Relaxed structures: F-43m ZnSe(110) on Pnma MoO3(100)

2 cells of ZnSe(110) on 3 of MoO3(100), with [1-10] along [001]; the film is strained by −2.0% and −2.2% in the plane and +1.6% along its normal. The learned potential PET-MAD placed the film on the substrate, for up to three pairs of terminations. DFT then relaxed up to 6 Å on each side of the interface, with the rest of the substrate held and the rest of the film rigid, and the same atoms of each slab alone.

The strained slab of F-43m ZnSe(110) alone (20 Se and 20 Zn atoms), relaxed in r2SCAN+rVV10:
40
Lattice="0 3.9015 0 -11.0606 0 0 0 0 32" pbc="T T F"
Se -7.296 1.902 6.696
Se -1.768 1.902 6.696
Zn -8.441 3.853 7.353
Zn -2.913 3.854 7.354
Zn -6.111 1.902 8.813
Zn -0.582 1.903 8.811
Se -10.207 3.853 8.942
Se -4.676 3.852 8.945
Se -7.414 1.899 10.911
Se -1.884 1.899 10.911
Zn -3.31 3.85 10.962
Zn -8.841 3.85 10.961
Zn -6.091 1.894 12.959
Zn -0.561 1.894 12.959
Se -10.201 3.844 12.959
Se -4.671 3.844 12.959
Se -7.436 1.894 14.987
Se -1.906 1.894 14.987
Zn -8.857 3.845 14.987
Zn -3.326 3.845 14.987
Zn -6.091 1.894 17.015
Zn -0.561 1.894 17.015
Se -10.201 3.844 17.015
Se -4.671 3.844 17.015
Se -7.436 1.894 19.043
Se -1.906 1.894 19.043
Zn -8.857 3.845 19.043
Zn -3.326 3.845 19.043
Zn -6.078 1.899 21.04
Zn -0.547 1.899 21.04
Se -10.181 3.85 21.091
Se -4.651 3.85 21.091
Se -7.444 1.902 23.058
Se -1.914 1.902 23.058
Zn -8.879 3.853 23.189
Zn -3.349 3.853 23.189
Zn -5.68 1.902 24.647
Zn -0.15 1.902 24.647
Se -10.064 3.853 25.305
Se -4.534 3.853 25.305
